Relaxed structures from a DFT study of an adlayer of NO on Co/Si-terminated CoSi(100)

They can include metastable forms and reference structures, such as a clean host or a free molecule. Learned potentials proposed many of the starting structures, and made any amorphous part.

A slab (Co48N13O13Si48), relaxed in rev-vdW-DF2 with the first 48 atoms held:
122
Lattice="12.4992 0 0 -3.1248 9.3744 0 0 0 25" pbc="T T F"
Co 0 2.219 6
Co 6.25 2.219 6
Co 3.125 5.344 6
Co 9.374 5.344 6
Co 0 8.469 6
Co 6.25 8.469 6
Si 0.983 0 6.055
Si 7.232 0 6.055
Si 4.107 3.125 6.055
Si 10.357 3.125 6.055
Si 0.983 6.25 6.055
Si 7.232 6.25 6.055
Si 4.687 0.58 6.874
Si 10.937 0.58 6.874
Co 2.468 1.562 6.929
Co 8.718 1.562 6.929
Si 1.562 3.704 6.874
Si 7.812 3.704 6.874
Co -0.657 4.687 6.929
Co 5.593 4.687 6.929
Si -1.562 6.829 6.874
Si 4.687 6.829 6.874
Co 2.468 7.812 6.929
Co 8.718 7.812 6.929
Co 4.687 2.468 8.21
Co 10.937 2.468 8.21
Co 1.562 5.593 8.21
Co 7.812 5.593 8.21
Co -1.562 8.718 8.21
Co 4.687 8.718 8.21
Si 0.58 1.562 8.264
Si 6.829 1.562 8.264
Si 3.704 4.687 8.264
Si 9.954 4.687 8.264
Si 0.58 7.812 8.264
Si 6.829 7.812 8.264
Co 5.344 0 9.139
Co 11.594 0 9.139
Si 3.125 0.983 9.084
Si 9.374 0.983 9.084
Co 2.219 3.125 9.139
Co 8.469 3.125 9.139
Si 0 4.107 9.084
Si 6.25 4.107 9.084
Co -0.906 6.25 9.139
Co 5.344 6.25 9.139
Si 3.125 7.232 9.084
Si 9.374 7.232 9.084
Co 0.012 2.209 10.42
Co 6.275 2.205 10.434
Co 3.104 5.339 10.437
Co 9.397 5.36 10.401
Co 6.271 8.479 10.394
Si 0.99 0.002 10.524
Si 7.226 0.015 10.465
Si 4.112 3.127 10.462
Si 10.363 3.141 10.47
Si 0.977 6.255 10.524
Si 7.241 6.284 10.459
Co 0.006 8.471 10.461
Si 7.838 3.751 11.248
Si 4.705 0.552 11.323
Si 10.931 0.575 11.288
Si 1.561 3.676 11.281
Co -0.65 4.706 11.348
Co 5.601 4.71 11.305
Si 4.687 6.793 11.259
Si -1.573 6.851 11.3
Co 8.72 7.844 11.336
Co 2.462 1.546 11.446
Co 8.709 1.588 11.365
Co 2.434 7.779 11.502
Co 4.717 2.452 12.548
Co 7.799 5.6 12.546
Co 4.744 8.653 12.471
Co 10.917 2.446 12.566
Si 3.784 4.627 12.737
Si 9.951 4.761 12.715
Co 1.564 5.449 12.746
Si 0.53 1.567 12.762
Si 6.861 1.842 12.752
Si 6.841 7.814 12.759
Si 0.552 7.864 12.789
Co -1.659 8.652 12.802
Si 9.387 0.92 13.509
Si -0.055 3.963 13.492
Co 11.469 0.019 13.637
Co 2.234 3.081 13.622
Co 8.536 3.249 13.578
Si 6.29 4.076 13.557
Co -0.954 6.25 13.591
Co 5.372 6.226 13.616
Si 3.312 7.12 13.572
Si 9.288 7.114 13.55
Si 3.294 1.119 13.703
N 7.13 0.43 13.797
Co 2.144 9.271 13.943
N 1.987 0.017 14.432
N 1.987 6.015 14.425
O 8.217 0.559 14.782
N 2.89 8.073 15.122
N 4.358 0.799 15.223
N 8.707 3.279 15.225
N -0.825 3.622 15.216
N -0.813 6.337 15.244
N 11.45 0.169 15.312
N 2.373 3.086 15.284
N 5.847 3.384 15.304
N 8.911 6.419 15.315
N 5.527 6.47 15.271
O 1.866 5.644 15.568
O -1.415 9.136 15.589
O -0.206 3.065 16.078
O 5.333 4.057 16.15
O 8.458 7.098 16.188
O 5.554 7.018 16.292
O 2.741 7.86 16.29
O 4.241 0.641 16.409
O 11.168 0.586 16.36
O 2.665 3.006 16.399
O 8.803 3.376 16.37
O -0.744 6.51 16.386

A slab (Co48N13O13Si48), relaxed in rev-vdW-DF2 with the first 48 atoms held:
122
Lattice="12.4992 0 0 -3.1248 9.3744 0 0 0 25" pbc="T T F"
Co 0 2.219 6
Co 6.25 2.219 6
Co 3.125 5.344 6
Co 9.374 5.344 6
Co 0 8.469 6
Co 6.25 8.469 6
Si 0.983 0 6.055
Si 7.232 0 6.055
Si 4.107 3.125 6.055
Si 10.357 3.125 6.055
Si 0.983 6.25 6.055
Si 7.232 6.25 6.055
Si 4.687 0.58 6.874
Si 10.937 0.58 6.874
Co 2.468 1.562 6.929
Co 8.718 1.562 6.929
Si 1.562 3.704 6.874
Si 7.812 3.704 6.874
Co -0.657 4.687 6.929
Co 5.593 4.687 6.929
Si -1.562 6.829 6.874
Si 4.687 6.829 6.874
Co 2.468 7.812 6.929
Co 8.718 7.812 6.929
Co 4.687 2.468 8.21
Co 10.937 2.468 8.21
Co 1.562 5.593 8.21
Co 7.812 5.593 8.21
Co -1.562 8.718 8.21
Co 4.687 8.718 8.21
Si 0.58 1.562 8.264
Si 6.829 1.562 8.264
Si 3.704 4.687 8.264
Si 9.954 4.687 8.264
Si 0.58 7.812 8.264
Si 6.829 7.812 8.264
Co 5.344 0 9.139
Co 11.594 0 9.139
Si 3.125 0.983 9.084
Si 9.374 0.983 9.084
Co 2.219 3.125 9.139
Co 8.469 3.125 9.139
Si 0 4.107 9.084
Si 6.25 4.107 9.084
Co -0.906 6.25 9.139
Co 5.344 6.25 9.139
Si 3.125 7.232 9.084
Si 9.374 7.232 9.084
Co -0.013 2.207 10.434
Co 6.279 2.207 10.434
Co 3.104 5.343 10.432
Co 9.39 5.356 10.405
Co 6.274 8.481 10.393
Si 7.229 0.025 10.462
Si 4.114 3.127 10.453
Si 10.351 3.123 10.515
Si 0.983 6.267 10.51
Si 7.24 6.285 10.452
Co 0.011 8.466 10.458
Si -2.134 9.373 10.512
Si 4.699 0.56 11.322
Si 10.933 0.593 11.285
Si 1.557 3.686 11.262
Si 7.827 3.753 11.257
Co 5.593 4.716 11.301
Si -1.568 6.843 11.291
Si 4.681 6.801 11.252
Co 8.723 7.844 11.341
Co 2.467 1.548 11.401
Co 8.738 1.589 11.376
Co -0.668 4.683 11.371
Co 2.442 7.796 11.501
Co 4.709 2.466 12.542
Co 7.774 5.622 12.544
Co 4.744 8.658 12.469
Si 0.569 1.525 12.717
Si 6.848 1.853 12.745
Si 3.786 4.632 12.725
Si 9.918 4.788 12.718
Co 1.618 5.509 12.718
Si 6.832 7.806 12.727
Co 10.89 2.397 12.8
Si 0.57 7.867 12.802
Co -1.627 8.639 12.758
Si 0.039 4.111 13.437
Si 9.357 0.83 13.516
Si 9.311 7.119 13.532
Co 2.157 3.104 13.596
Co 8.442 3.293 13.563
Si 6.244 4.077 13.576
Co -0.94 6.238 13.606
Co 5.374 6.242 13.637
Si 3.333 7.174 13.598
Co 8.356 9.36 13.625
Si 3.293 1.167 13.711
N 7.123 0.443 13.796
Co 2.132 9.299 13.954
N 2.008 0.024 14.399
N 11.439 3.125 14.449
N 2.095 6.029 14.419
O 8.209 0.57 14.805
N 2.879 8.127 15.143
N 4.349 0.86 15.23
N 5.618 3.287 15.226
N 8.532 3.26 15.219
N 8.472 6.681 15.214
N 11.515 0.009 15.292
N 2.089 3.027 15.266
N -0.762 6.26 15.254
N 5.52 6.456 15.281
O 11.275 2.846 15.625
O 1.987 5.618 15.553
O -1.363 9.08 15.551
O 4.865 3.82 15.992
O 9.037 6.022 16.043
O 2.74 7.925 16.314
O 11.272 0.083 16.422
O 4.218 0.71 16.415
O 1.822 2.75 16.357
O 8.421 3.32 16.369
O -0.616 6.297 16.399
O 5.506 6.796 16.384

A slab (Co48N14O14Si48), relaxed in rev-vdW-DF2 with the first 48 atoms held:
124
Lattice="12.4992 0 0 -3.1248 9.3744 0 0 0 25" pbc="T T F"
Co 0 2.219 6
Co 6.25 2.219 6
Co 3.125 5.344 6
Co 9.374 5.344 6
Co 0 8.469 6
Co 6.25 8.469 6
Si 0.983 0 6.055
Si 7.232 0 6.055
Si 4.107 3.125 6.055
Si 10.357 3.125 6.055
Si 0.983 6.25 6.055
Si 7.232 6.25 6.055
Si 4.687 0.58 6.874
Si 10.937 0.58 6.874
Co 2.468 1.562 6.929
Co 8.718 1.562 6.929
Si 1.562 3.704 6.874
Si 7.812 3.704 6.874
Co -0.657 4.687 6.929
Co 5.593 4.687 6.929
Si -1.562 6.829 6.874
Si 4.687 6.829 6.874
Co 2.468 7.812 6.929
Co 8.718 7.812 6.929
Co 4.687 2.468 8.21
Co 10.937 2.468 8.21
Co 1.562 5.593 8.21
Co 7.812 5.593 8.21
Co -1.562 8.718 8.21
Co 4.687 8.718 8.21
Si 0.58 1.562 8.264
Si 6.829 1.562 8.264
Si 3.704 4.687 8.264
Si 9.954 4.687 8.264
Si 0.58 7.812 8.264
Si 6.829 7.812 8.264
Co 5.344 0 9.139
Co 11.594 0 9.139
Si 3.125 0.983 9.084
Si 9.374 0.983 9.084
Co 2.219 3.125 9.139
Co 8.469 3.125 9.139
Si 0 4.107 9.084
Si 6.25 4.107 9.084
Co -0.906 6.25 9.139
Co 5.344 6.25 9.139
Si 3.125 7.232 9.084
Si 9.374 7.232 9.084
Co 3.135 5.337 10.415
Co 9.385 5.343 10.416
Co 0.007 8.482 10.422
Co 6.262 8.47 10.418
Si 0.983 0.018 10.489
Si 7.248 0.014 10.474
Co 0.008 2.213 10.455
Co 6.292 2.225 10.45
Si 4.112 3.129 10.472
Si 10.352 3.116 10.498
Si 0.991 6.262 10.468
Si 7.236 6.253 10.471
Si 4.697 0.573 11.26
Si 10.92 0.587 11.309
Si 1.567 3.693 11.309
Si 7.863 3.689 11.311
Co -0.644 4.715 11.298
Si 4.676 6.841 11.261
Si -1.559 6.863 11.251
Co 2.412 1.59 11.444
Co 5.583 4.717 11.366
Co 2.453 7.814 11.354
Co 8.721 7.826 11.353
Co 8.695 1.557 11.484
Co 4.668 2.429 12.546
Co 10.901 2.466 12.645
Si 10.001 4.836 12.648
Co 1.556 5.544 12.594
Co 7.754 5.566 12.601
Co -1.55 8.672 12.62
Co 4.68 8.654 12.595
Si 3.728 4.756 12.669
Si 6.825 7.728 12.703
Si 6.793 1.386 12.804
Si 0.549 1.469 12.833
Si 0.571 7.735 12.782
Si 3.214 0.742 13.41
Si 6.232 3.998 13.435
Si -0.074 4.191 13.461
Si 9.364 7.084 13.544
Si 9.437 0.596 13.592
Si 3.086 7.078 13.55
Co 2.215 9.208 13.622
Co 8.51 9.205 13.615
Co 8.738 3.38 13.723
Co -0.957 6.268 13.732
Co 5.27 6.37 13.822
Co 2.528 3.3 13.902
N 7.038 2.524 14.306
N 0.604 2.72 14.379
N 9.873 2.155 14.465
N 5.494 4.855 14.843
N 3.05 1.822 14.851
N 8.578 6.274 15.043
N 2.367 6.276 15.091
N 8.712 4.447 15.217
N 2.523 4.388 15.336
N 5.762 9.21 15.29
N 2.352 9.336 15.277
N 8.736 9.334 15.267
N -0.907 6.453 15.391
N 5.358 7.359 15.353
O 6.784 2.196 15.506
O 10.379 2.256 15.594
O 0.394 2.35 15.562
O 3.231 1.682 16.043
O 5.444 4.629 16.033
O 1.702 6.673 16.007
O 7.95 6.695 15.981
O 8.586 0.308 16.328
O 8.515 4.189 16.342
O 4.964 7.178 16.445
O 2.349 9.249 16.425
O 8.855 9.177 16.402
O 2.305 4.205 16.469
O -1.212 6.58 16.502

A slab (Co48N14O14Si48), relaxed in rev-vdW-DF2 with the first 48 atoms held:
124
Lattice="12.4992 0 0 -3.1248 9.3744 0 0 0 25" pbc="T T F"
Co 0 2.219 6
Co 6.25 2.219 6
Co 3.125 5.344 6
Co 9.374 5.344 6
Co 0 8.469 6
Co 6.25 8.469 6
Si 0.983 0 6.055
Si 7.232 0 6.055
Si 4.107 3.125 6.055
Si 10.357 3.125 6.055
Si 0.983 6.25 6.055
Si 7.232 6.25 6.055
Si 4.687 0.58 6.874
Si 10.937 0.58 6.874
Co 2.468 1.562 6.929
Co 8.718 1.562 6.929
Si 1.562 3.704 6.874
Si 7.812 3.704 6.874
Co -0.657 4.687 6.929
Co 5.593 4.687 6.929
Si -1.562 6.829 6.874
Si 4.687 6.829 6.874
Co 2.468 7.812 6.929
Co 8.718 7.812 6.929
Co 4.687 2.468 8.21
Co 10.937 2.468 8.21
Co 1.562 5.593 8.21
Co 7.812 5.593 8.21
Co -1.562 8.718 8.21
Co 4.687 8.718 8.21
Si 0.58 1.562 8.264
Si 6.829 1.562 8.264
Si 3.704 4.687 8.264
Si 9.954 4.687 8.264
Si 0.58 7.812 8.264
Si 6.829 7.812 8.264
Co 5.344 0 9.139
Co 11.594 0 9.139
Si 3.125 0.983 9.084
Si 9.374 0.983 9.084
Co 2.219 3.125 9.139
Co 8.469 3.125 9.139
Si 0 4.107 9.084
Si 6.25 4.107 9.084
Co -0.906 6.25 9.139
Co 5.344 6.25 9.139
Si 3.125 7.232 9.084
Si 9.374 7.232 9.084
Si 0.992 0.035 10.438
Co 0.005 2.232 10.401
Co 3.114 5.341 10.395
Co 9.391 5.323 10.444
Si 7.246 6.241 10.449
Co 0.038 8.488 10.396
Si 7.24 0.012 10.534
Co 6.267 2.214 10.47
Si 4.115 3.115 10.5
Si 10.345 3.127 10.499
Si 0.978 6.263 10.467
Co 6.25 8.46 10.473
Si -1.539 6.843 11.237
Si 10.952 0.54 11.301
Si 4.701 0.615 11.306
Si 1.549 3.717 11.272
Si 7.845 3.652 11.336
Co 5.565 4.69 11.337
Si 4.658 6.835 11.259
Co 2.471 7.839 11.332
Co 2.52 1.591 11.355
Co -0.678 4.703 11.4
Co 8.701 7.832 11.359
Co 8.709 1.501 11.572
Co 10.974 2.4 12.544
Co -1.534 8.689 12.463
Si 0.624 1.733 12.631
Si 3.641 4.786 12.633
Co 1.504 5.546 12.576
Co 7.806 5.548 12.561
Si 6.784 7.606 12.744
Si 0.587 7.818 12.685
Si 6.803 1.588 12.823
Co 4.728 2.518 12.804
Si 9.961 4.969 12.761
Co 4.593 8.577 12.76
Si 3.032 0.733 13.462
Si 6.285 4.103 13.51
Si 3.024 7.084 13.508
Si 9.449 7.239 13.528
Co 5.215 0.03 13.6
Co 2.335 3.134 13.617
Co 5.268 6.108 13.608
Co -0.849 6.371 13.631
Co 11.992 0.117 13.656
Si 9.582 0.86 13.729
Si -0.036 4.114 13.741
N 10.144 3.566 13.822
Co 8.308 3.001 13.988
N 7.245 8.636 14.232
N 3.924 2.93 14.462
N 4.917 9.213 14.469
O 11.155 3.686 14.847
N 1.297 3.745 14.964
N 2.146 1.081 15.101
N 7.081 3.592 15.123
N 0.052 0.571 15.213
N 9.096 1.81 15.199
N 2.206 6.749 15.22
N 5.272 0.105 15.264
N 5.396 6.079 15.268
N -0.693 6.516 15.272
O 7.211 8.069 15.431
O 4.238 2.994 15.614
N 8.883 7.044 15.623
O 4.77 8.826 15.594
O 2.78 6.13 16.069
O 2.522 1.233 16.228
O 1.489 3.862 16.157
O 8.696 6.024 16.162
O -0.15 0.716 16.348
O 6.908 3.469 16.309
O 5.184 0.297 16.401
O 8.914 1.577 16.364
O 5.575 5.938 16.397
O -0.63 6.714 16.411

A slab (Co48N14O14Si48), relaxed in rev-vdW-DF2 with the first 48 atoms held:
124
Lattice="12.4992 0 0 -3.1248 9.3744 0 0 0 25" pbc="T T F"
Co 0 2.219 6
Co 6.25 2.219 6
Co 3.125 5.344 6
Co 9.374 5.344 6
Co 0 8.469 6
Co 6.25 8.469 6
Si 0.983 0 6.055
Si 7.232 0 6.055
Si 4.107 3.125 6.055
Si 10.357 3.125 6.055
Si 0.983 6.25 6.055
Si 7.232 6.25 6.055
Si 4.687 0.58 6.874
Si 10.937 0.58 6.874
Co 2.468 1.562 6.929
Co 8.718 1.562 6.929
Si 1.562 3.704 6.874
Si 7.812 3.704 6.874
Co -0.657 4.687 6.929
Co 5.593 4.687 6.929
Si -1.562 6.829 6.874
Si 4.687 6.829 6.874
Co 2.468 7.812 6.929
Co 8.718 7.812 6.929
Co 4.687 2.468 8.21
Co 10.937 2.468 8.21
Co 1.562 5.593 8.21
Co 7.812 5.593 8.21
Co -1.562 8.718 8.21
Co 4.687 8.718 8.21
Si 0.58 1.562 8.264
Si 6.829 1.562 8.264
Si 3.704 4.687 8.264
Si 9.954 4.687 8.264
Si 0.58 7.812 8.264
Si 6.829 7.812 8.264
Co 5.344 0 9.139
Co 11.594 0 9.139
Si 3.125 0.983 9.084
Si 9.374 0.983 9.084
Co 2.219 3.125 9.139
Co 8.469 3.125 9.139
Si 0 4.107 9.084
Si 6.25 4.107 9.084
Co -0.906 6.25 9.139
Co 5.344 6.25 9.139
Si 3.125 7.232 9.084
Si 9.374 7.232 9.084
Co 0.022 2.207 10.396
Co 6.271 2.207 10.396
Si 4.11 3.146 10.432
Si 10.36 3.146 10.432
Co 3.109 5.354 10.428
Co 9.359 5.354 10.428
Co 0.011 8.466 10.435
Co 6.261 8.466 10.435
Si 0.986 0.003 10.507
Si 7.236 0.003 10.507
Si 0.985 6.266 10.508
Si 7.235 6.266 10.508
Si 4.679 0.564 11.299
Si 10.929 0.564 11.299
Si 1.548 3.696 11.266
Si 7.797 3.697 11.266
Co -0.654 4.718 11.301
Co 5.595 4.718 11.301
Si -1.571 6.831 11.287
Si 4.678 6.831 11.287
Co 2.461 1.569 11.385
Co 8.711 1.569 11.385
Co 2.485 7.807 11.457
Co 8.735 7.807 11.457
Co 4.725 2.491 12.481
Co 10.975 2.491 12.481
Si 0.564 1.584 12.75
Si 6.813 1.584 12.75
Si 3.733 4.671 12.704
Si 9.982 4.671 12.704
Co 1.51 5.484 12.706
Co 7.76 5.484 12.706
Co -1.501 8.675 12.682
Co 4.749 8.675 12.682
Si 0.612 7.825 12.752
Si 6.862 7.825 12.752
Si -0.067 3.976 13.504
Si 6.182 3.976 13.504
Si 3.291 1.239 13.637
Si 9.54 1.239 13.636
Co 2.184 3.151 13.602
Co 8.433 3.151 13.602
Co -0.962 6.231 13.602
Co 5.288 6.232 13.602
Si 3.266 7.254 13.619
Si 9.516 7.254 13.619
Co 5.266 0.058 13.752
Co 11.515 0.058 13.753
N 2.086 0.072 14.335
N 8.335 0.073 14.335
N 2.059 6.087 14.373
N 8.309 6.086 14.373
N 4.394 1.005 15.1
N 10.643 1.003 15.1
N 2.782 8.35 15.084
N 9.032 8.35 15.084
N -0.552 3.207 15.211
N 5.697 3.208 15.21
N 2.252 3.12 15.263
N 8.5 3.119 15.263
N -0.863 6.309 15.268
N 5.387 6.309 15.268
O 1.843 5.776 15.528
O 8.093 5.776 15.528
O -1.191 9.094 15.493
O 5.057 9.095 15.493
O 5.003 3.734 16.026
O 11.25 3.732 16.025
O 2.461 8.125 16.22
O 8.711 8.125 16.22
O 4.276 0.836 16.287
O 10.525 0.836 16.287
O 2.233 2.938 16.402
O 8.481 2.937 16.402
O -1.002 6.515 16.395
O 5.247 6.516 16.395

A slab (Co48N14O14Si48), relaxed in rev-vdW-DF2 with the first 48 atoms held:
124
Lattice="12.4992 0 0 -3.1248 9.3744 0 0 0 25" pbc="T T F"
Co 0 2.219 6
Co 6.25 2.219 6
Co 3.125 5.344 6
Co 9.374 5.344 6
Co 0 8.469 6
Co 6.25 8.469 6
Si 0.983 0 6.055
Si 7.232 0 6.055
Si 4.107 3.125 6.055
Si 10.357 3.125 6.055
Si 0.983 6.25 6.055
Si 7.232 6.25 6.055
Si 4.687 0.58 6.874
Si 10.937 0.58 6.874
Co 2.468 1.562 6.929
Co 8.718 1.562 6.929
Si 1.562 3.704 6.874
Si 7.812 3.704 6.874
Co -0.657 4.687 6.929
Co 5.593 4.687 6.929
Si -1.562 6.829 6.874
Si 4.687 6.829 6.874
Co 2.468 7.812 6.929
Co 8.718 7.812 6.929
Co 4.687 2.468 8.21
Co 10.937 2.468 8.21
Co 1.562 5.593 8.21
Co 7.812 5.593 8.21
Co -1.562 8.718 8.21
Co 4.687 8.718 8.21
Si 0.58 1.562 8.264
Si 6.829 1.562 8.264
Si 3.704 4.687 8.264
Si 9.954 4.687 8.264
Si 0.58 7.812 8.264
Si 6.829 7.812 8.264
Co 5.344 0 9.139
Co 11.594 0 9.139
Si 3.125 0.983 9.084
Si 9.374 0.983 9.084
Co 2.219 3.125 9.139
Co 8.469 3.125 9.139
Si 0 4.107 9.084
Si 6.25 4.107 9.084
Co -0.906 6.25 9.139
Co 5.344 6.25 9.139
Si 3.125 7.232 9.084
Si 9.374 7.232 9.084
Co 0.012 2.21 10.397
Co 6.268 2.207 10.406
Si 10.36 3.159 10.427
Co 3.119 5.355 10.435
Co 9.383 5.36 10.407
Co 6.255 8.469 10.415
Si 4.116 3.139 10.452
Si 0.988 6.27 10.517
Si 7.239 6.271 10.478
Co 0.001 8.461 10.45
Si -2.147 9.359 10.525
Si 4.106 9.365 10.518
Si 4.686 0.564 11.306
Si 10.918 0.577 11.292
Si 1.559 3.707 11.251
Si 7.8 3.702 11.269
Co -0.652 4.723 11.307
Co 5.597 4.719 11.323
Si -1.576 6.839 11.294
Si 4.685 6.837 11.291
Co 2.466 1.548 11.383
Co 8.696 1.57 11.363
Co 8.68 7.838 11.423
Co 2.493 7.81 11.476
Co 4.712 2.47 12.522
Co 10.961 2.545 12.502
Co 7.811 5.529 12.584
Si 0.572 1.644 12.652
Si 3.743 4.643 12.72
Si 9.96 4.698 12.708
Co 1.535 5.48 12.71
Si 0.565 7.847 12.748
Co 4.833 8.676 12.713
Si 6.81 1.596 12.781
Co -1.67 8.613 12.779
Si 6.904 7.714 12.862
Si 9.499 1.155 13.45
Si -0.051 4.004 13.501
Si 6.237 3.995 13.525
Si 3.196 1.164 13.639
Co 2.161 3.132 13.6
Co 8.449 3.163 13.642
Co -0.92 6.229 13.627
Co 5.307 6.186 13.626
Si 9.351 7.002 13.612
Si 3.3 7.29 13.617
Co 11.562 0.245 13.68
Co 5.225 0.048 13.77
N 1.938 0.014 14.395
N 8.406 0.102 14.39
N 2.14 6.075 14.36
N 7.938 7.987 14.571
N 4.281 0.921 15.104
N -0.642 3.21 15.07
N 2.801 8.367 15.086
N 11.743 1.169 15.24
N 5.68 3.175 15.196
N 2.201 3.091 15.265
N 8.519 3.177 15.301
N 9.189 5.875 15.284
N 5.318 6.268 15.292
N -0.682 6.362 15.272
O 1.973 5.74 15.517
O -1.394 9.111 15.565
O 5.118 9.168 15.557
O 7.527 7.901 15.74
O 4.92 3.637 15.991
O 11.255 3.622 16.023
O 2.515 8.132 16.231
O 4.167 0.756 16.292
O 11.342 1.069 16.335
O 2.09 2.89 16.398
O 8.363 3.146 16.448
O 8.822 6.16 16.356
O 5.081 6.375 16.417
O -0.68 6.561 16.41

A slab (Co48N16O16Si48), relaxed in rev-vdW-DF2 with the first 48 atoms held:
128
Lattice="12.4992 0 0 -3.1248 9.3744 0 0 0 25" pbc="T T F"
Co 0 2.219 6
Co 6.25 2.219 6
Co 3.125 5.344 6
Co 9.374 5.344 6
Co 0 8.469 6
Co 6.25 8.469 6
Si 0.983 0 6.055
Si 7.232 0 6.055
Si 4.107 3.125 6.055
Si 10.357 3.125 6.055
Si 0.983 6.25 6.055
Si 7.232 6.25 6.055
Si 4.687 0.58 6.874
Si 10.937 0.58 6.874
Co 2.468 1.562 6.929
Co 8.718 1.562 6.929
Si 1.562 3.704 6.874
Si 7.812 3.704 6.874
Co -0.657 4.687 6.929
Co 5.593 4.687 6.929
Si -1.562 6.829 6.874
Si 4.687 6.829 6.874
Co 2.468 7.812 6.929
Co 8.718 7.812 6.929
Co 4.687 2.468 8.21
Co 10.937 2.468 8.21
Co 1.562 5.593 8.21
Co 7.812 5.593 8.21
Co -1.562 8.718 8.21
Co 4.687 8.718 8.21
Si 0.58 1.562 8.264
Si 6.829 1.562 8.264
Si 3.704 4.687 8.264
Si 9.954 4.687 8.264
Si 0.58 7.812 8.264
Si 6.829 7.812 8.264
Co 5.344 0 9.139
Co 11.594 0 9.139
Si 3.125 0.983 9.084
Si 9.374 0.983 9.084
Co 2.219 3.125 9.139
Co 8.469 3.125 9.139
Si 0 4.107 9.084
Si 6.25 4.107 9.084
Co -0.906 6.25 9.139
Co 5.344 6.25 9.139
Si 3.125 7.232 9.084
Si 9.374 7.232 9.084
Co 3.135 5.335 10.405
Co 9.384 5.335 10.405
Co 0.005 8.473 10.407
Co 6.255 8.473 10.407
Si 0.99 0.019 10.469
Si 7.239 0.019 10.469
Co 0.023 2.221 10.476
Co 6.272 2.221 10.476
Si 4.111 3.112 10.501
Si 10.36 3.112 10.501
Si 0.984 6.253 10.461
Si 7.234 6.253 10.46
Si -1.57 6.854 11.241
Si 4.68 6.854 11.24
Si 4.659 0.583 11.307
Si 10.909 0.582 11.307
Si 1.615 3.687 11.306
Si 7.865 3.687 11.306
Co 2.457 7.819 11.335
Co 8.706 7.819 11.335
Co -0.653 4.714 11.364
Co 5.596 4.714 11.363
Co 2.452 1.559 11.474
Co 8.7 1.559 11.474
Si 3.739 4.864 12.629
Si 9.988 4.864 12.63
Co 1.511 5.571 12.588
Co 7.76 5.571 12.588
Co -1.573 8.654 12.582
Co 4.678 8.654 12.582
Co 4.663 2.454 12.661
Co 10.913 2.453 12.66
Si 0.565 7.725 12.694
Si 6.814 7.724 12.695
Si 0.547 1.371 12.786
Si 6.797 1.371 12.785
Si 0.019 4.02 13.447
Si 6.268 4.02 13.447
Si 3.168 0.575 13.607
Si 9.418 0.576 13.605
Si 3.062 7.083 13.559
Si 9.31 7.082 13.559
Co 2.23 9.179 13.604
Co 8.479 9.178 13.606
Co 2.515 3.402 13.73
Co 8.765 3.401 13.727
Co -0.996 6.399 13.83
Co 5.254 6.399 13.832
N 0.813 2.493 14.285
N 7.061 2.494 14.285
N 3.66 2.145 14.427
N 9.908 2.145 14.427
N -0.663 4.915 14.864
N 5.587 4.915 14.865
N 2.322 6.265 15.09
N 8.573 6.264 15.091
N 2.49 4.414 15.249
N 8.741 4.416 15.247
N -0.472 9.219 15.309
N 5.778 9.219 15.31
N 2.448 9.338 15.262
N 8.697 9.338 15.263
N -0.919 7.414 15.354
N 5.329 7.412 15.356
O 0.584 2.161 15.482
O 4.216 2.24 15.539
O 6.835 2.162 15.482
O 10.463 2.241 15.54
O 1.697 6.67 16.031
O 7.95 6.668 16.034
O -0.631 4.728 16.059
O 5.621 4.728 16.06
O 2.425 0.318 16.367
O 8.674 0.318 16.369
O 2.331 4.144 16.374
O 8.584 4.143 16.372
O -1.298 7.214 16.45
O 2.511 9.162 16.4
O 8.76 9.163 16.401
O 4.95 7.212 16.452
